Relaxed surfaces of Ca2Cu3AlGe4 (P-4m2)

Miller indices refer to the conventional cell with roughly a = 4.1 Å, c = 10.9 Å. A slab's termination, or an adsorbate's site, needn't be the most stable one. Unless it was free, the lattice is the bulk crystal's, which may come from another functional.

A (112) slab (3 Al, 6 Ca, 9 Cu and 12 Ge atoms), relaxed in RPBE:
30
Lattice="5.839 0 0 0 12.4771 0 0 0 21.3576" pbc="T T F"
Ge 1.408 11.772 7.464
Cu 1.451 5.332 7.722
Ge 3.096 3.475 7.991
Ge 5.683 3.468 7.988
Ca 4.395 0.376 8.054
Ca 4.369 6.579 8.148
Al 2.854 9.835 8.208
Ge 1.451 7.699 8.372
Cu 0.086 9.836 8.363
Cu 1.49 1.561 8.504
Cu 4.385 4.083 10.169
Ge 4.367 10.414 10.196
Ge 0.05 2.14 10.679
Ge 2.889 2.14 10.679
Ca 1.465 5.118 10.653
Al 0.14 8.378 10.679
Cu 2.745 8.378 10.679
Ca 1.465 11.639 10.705
Cu 4.385 0.197 11.188
Ge 4.367 6.343 11.161
Cu 1.49 2.719 12.854
Cu 0.086 6.92 12.994
Ge 1.451 9.057 12.985
Al 2.854 6.921 13.15
Ca 4.369 10.177 13.21
Ca 4.395 3.904 13.304
Ge 3.096 0.805 13.366
Ge 5.683 0.812 13.369
Cu 1.451 11.425 13.636
Ge 1.408 4.985 13.894

A (112) slab with O added as an adsorbate (3 Al, 6 Ca, 9 Cu, 12 Ge and 1 O atoms), relaxed in RPBE with the first 18 atoms held:
31
Lattice="5.839 0 0 0 12.4771 0 0 0 21.3576" pbc="T T F"
Ge 1.408 11.772 6.214
Cu 1.451 5.332 6.472
Ge 3.096 3.475 6.741
Ge 5.683 3.468 6.738
Ca 4.395 0.376 6.804
Ca 4.369 6.579 6.898
Al 2.854 9.835 6.958
Ge 1.451 7.699 7.122
Cu 0.086 9.836 7.113
Cu 1.49 1.561 7.254
Cu 4.385 4.083 8.919
Ge 4.367 10.414 8.946
Ge 0.05 2.14 9.429
Ge 2.889 2.14 9.429
Ca 1.465 5.118 9.403
Al 0.14 8.378 9.429
Cu 2.745 8.378 9.429
Ca 1.465 11.639 9.455
Cu 4.379 0.193 9.932
Ge 4.381 6.338 9.934
Cu 1.435 2.657 11.574
Cu 0.243 6.937 11.65
Ge 1.553 9.039 11.77
Al 2.993 6.935 11.986
Ca 4.435 10.183 11.964
Ge 3.096 0.791 12.116
Ge 5.681 0.767 12.122
Ca 4.289 3.839 12.127
Cu 1.494 11.406 12.403
Ge 1.244 4.901 12.649
O 3.022 5.503 13.109

A (112) slab with O added as an adsorbate (3 Al, 6 Ca, 9 Cu, 12 Ge and 1 O atoms), relaxed in RPBE with the first 18 atoms held:
31
Lattice="5.839 0 0 0 12.4771 0 0 0 21.3576" pbc="T T F"
Ge 1.408 11.772 6.214
Cu 1.451 5.332 6.472
Ge 3.096 3.475 6.741
Ge 5.683 3.468 6.738
Ca 4.395 0.376 6.804
Ca 4.369 6.579 6.898
Al 2.854 9.835 6.958
Ge 1.451 7.699 7.122
Cu 0.086 9.836 7.113
Cu 1.49 1.561 7.254
Cu 4.385 4.083 8.919
Ge 4.367 10.414 8.946
Ge 0.05 2.14 9.429
Ge 2.889 2.14 9.429
Ca 1.465 5.118 9.403
Al 0.14 8.378 9.429
Cu 2.745 8.378 9.429
Ca 1.465 11.639 9.455
Cu 4.386 0.187 9.949
Ge 4.38 6.324 9.965
Ge 1.45 9.144 11.512
Cu 1.487 2.802 11.614
Ca 4.391 3.884 12.022
Cu 0.028 7.023 12.007
Ge 3.068 0.84 12.084
Ge 5.702 0.866 12.094
Al 2.938 7.085 12.087
Ca 4.392 10.008 12.2
Cu 1.44 11.443 12.339
Ge 1.409 5.055 12.598
O 4.257 7.924 12.912

A (112) slab with O added as an adsorbate (3 Al, 6 Ca, 9 Cu, 12 Ge and 1 O atoms), relaxed in RPBE with the first 18 atoms held:
31
Lattice="5.839 0 0 0 12.4771 0 0 0 21.3576" pbc="T T F"
Ge 1.408 11.772 6.214
Cu 1.451 5.332 6.472
Ge 3.096 3.475 6.741
Ge 5.683 3.468 6.738
Ca 4.395 0.376 6.804
Ca 4.369 6.579 6.898
Al 2.854 9.835 6.958
Ge 1.451 7.699 7.122
Cu 0.086 9.836 7.113
Cu 1.49 1.561 7.254
Cu 4.385 4.083 8.919
Ge 4.367 10.414 8.946
Ge 0.05 2.14 9.429
Ge 2.889 2.14 9.429
Ca 1.465 5.118 9.403
Al 0.14 8.378 9.429
Cu 2.745 8.378 9.429
Ca 1.465 11.639 9.455
Cu 4.395 0.196 9.924
Ge 4.37 6.363 9.953
Cu 1.497 2.776 11.587
Cu 0.27 6.906 11.651
Ge 1.366 9.153 11.819
Al 2.934 6.873 12.008
Ge 3.056 0.85 12.055
Ge 5.633 0.907 12.114
Ca 4.434 3.91 12.062
Ca 4.282 10.254 12.106
Cu 1.349 11.531 12.361
Ge 1.447 4.979 12.714
O 3.031 8.513 12.717

A (112) slab with CO added as an adsorbate (3 Al, 1 C, 6 Ca, 9 Cu, 12 Ge and 1 O atoms), relaxed in RPBE with the first 18 atoms held:
32
Lattice="5.839 0 0 0 12.4771 0 0 0 21.3576" pbc="T T F"
Ge 1.408 11.772 6.214
Cu 1.451 5.332 6.472
Ge 3.096 3.475 6.741
Ge 5.683 3.468 6.738
Ca 4.395 0.376 6.804
Ca 4.369 6.579 6.898
Al 2.854 9.835 6.958
Ge 1.451 7.699 7.122
Cu 0.086 9.836 7.113
Cu 1.49 1.561 7.254
Cu 4.385 4.083 8.919
Ge 4.367 10.414 8.946
Ge 0.05 2.14 9.429
Ge 2.889 2.14 9.429
Ca 1.465 5.118 9.403
Al 0.14 8.378 9.429
Cu 2.745 8.378 9.429
Ca 1.465 11.639 9.455
Cu 4.387 0.189 9.893
Ge 4.368 6.344 9.923
Cu 1.489 2.741 11.616
Cu 0.101 6.953 11.739
Ge 1.465 9.115 11.663
Al 2.839 6.958 11.894
Ge 3.09 0.81 12.029
Ge 5.695 0.825 12.039
Ca 4.378 10.209 11.96
Ca 4.392 3.91 12.058
Ge 1.406 5.007 12.629
Cu 1.459 11.438 12.675
C 1.461 11.299 14.535
O 1.445 11.25 15.689

A (112) slab with CO added as an adsorbate (3 Al, 1 C, 6 Ca, 9 Cu, 12 Ge and 1 O atoms), relaxed in RPBE with the first 18 atoms held:
32
Lattice="5.839 0 0 0 12.4771 0 0 0 21.3576" pbc="T T F"
Ge 1.408 11.772 6.214
Cu 1.451 5.332 6.472
Ge 3.096 3.475 6.741
Ge 5.683 3.468 6.738
Ca 4.395 0.376 6.804
Ca 4.369 6.579 6.898
Al 2.854 9.835 6.958
Ge 1.451 7.699 7.122
Cu 0.086 9.836 7.113
Cu 1.49 1.561 7.254
Cu 4.385 4.083 8.919
Ge 4.367 10.414 8.946
Ge 0.05 2.14 9.429
Ge 2.889 2.14 9.429
Ca 1.465 5.118 9.403
Al 0.14 8.378 9.429
Cu 2.745 8.378 9.429
Ca 1.465 11.639 9.455
Cu 4.388 0.197 9.928
Ge 4.397 6.344 9.924
Cu 1.464 2.757 11.62
Ge 1.434 9.1 11.643
Al 2.866 6.972 11.913
Ca 4.367 3.864 12.02
Cu 5.82 6.995 11.999
Ca 4.362 10.263 12
Ge 3.061 0.83 12.074
Ge 5.673 0.844 12.11
Cu 1.433 11.446 12.361
Ge 1.375 5.009 12.629
C 4.476 7.558 13.34
O 4.471 7.993 14.446

A (112) slab with N added as an adsorbate (3 Al, 6 Ca, 9 Cu, 12 Ge and 1 N atoms), relaxed in RPBE with the first 18 atoms held:
31
Lattice="5.839 0 0 0 12.4771 0 0 0 21.3576" pbc="T T F"
Ge 1.408 11.772 6.214
Cu 1.451 5.332 6.472
Ge 3.096 3.475 6.741
Ge 5.683 3.468 6.738
Ca 4.395 0.376 6.804
Ca 4.369 6.579 6.898
Al 2.854 9.835 6.958
Ge 1.451 7.699 7.122
Cu 0.086 9.836 7.113
Cu 1.49 1.561 7.254
Cu 4.385 4.083 8.919
Ge 4.367 10.414 8.946
Ge 0.05 2.14 9.429
Ge 2.889 2.14 9.429
Ca 1.465 5.118 9.403
Al 0.14 8.378 9.429
Cu 2.745 8.378 9.429
Ca 1.465 11.639 9.455
Ge 4.411 6.33 9.899
Cu 4.368 0.199 9.951
Cu 1.353 2.538 11.568
Cu 5.821 7.11 11.752
Ge 1.5 9.006 11.784
Ca 4.241 3.706 12.047
Al 3.183 7.073 12.039
Ca 4.389 10.206 11.979
Ge 5.617 0.698 12.177
Ge 3.051 0.755 12.154
Cu 1.451 11.369 12.39
Ge 1.099 4.93 12.666
N 2.837 5.4 12.739

A (112) slab (3 Al, 6 Ca, 9 Cu and 12 Ge atoms), relaxed in RPBE with the first 18 atoms held:
30
Lattice="5.839 0 0 0 12.4771 0 0 0 21.3576" pbc="T T F"
Ge 1.408 11.772 6.214
Cu 1.451 5.332 6.472
Ge 3.096 3.475 6.741
Ge 5.683 3.468 6.738
Ca 4.395 0.376 6.804
Ca 4.369 6.579 6.898
Al 2.854 9.835 6.958
Ge 1.451 7.699 7.122
Cu 0.086 9.836 7.113
Cu 1.49 1.561 7.254
Cu 4.385 4.083 8.919
Ge 4.367 10.414 8.946
Ge 0.05 2.14 9.429
Ge 2.889 2.14 9.429
Ca 1.465 5.118 9.403
Al 0.14 8.378 9.429
Cu 2.745 8.378 9.429
Ca 1.465 11.639 9.455
Cu 4.38 0.194 9.93
Ge 4.37 6.346 9.917
Cu 1.48 2.733 11.612
Ge 1.433 9.061 11.747
Cu 0.05 6.945 11.772
Al 2.848 6.933 11.899
Ca 4.341 10.182 11.956
Ge 3.074 0.809 12.1
Ge 5.667 0.839 12.109
Ca 4.383 3.908 12.05
Cu 1.417 11.432 12.371
Ge 1.384 5.003 12.622
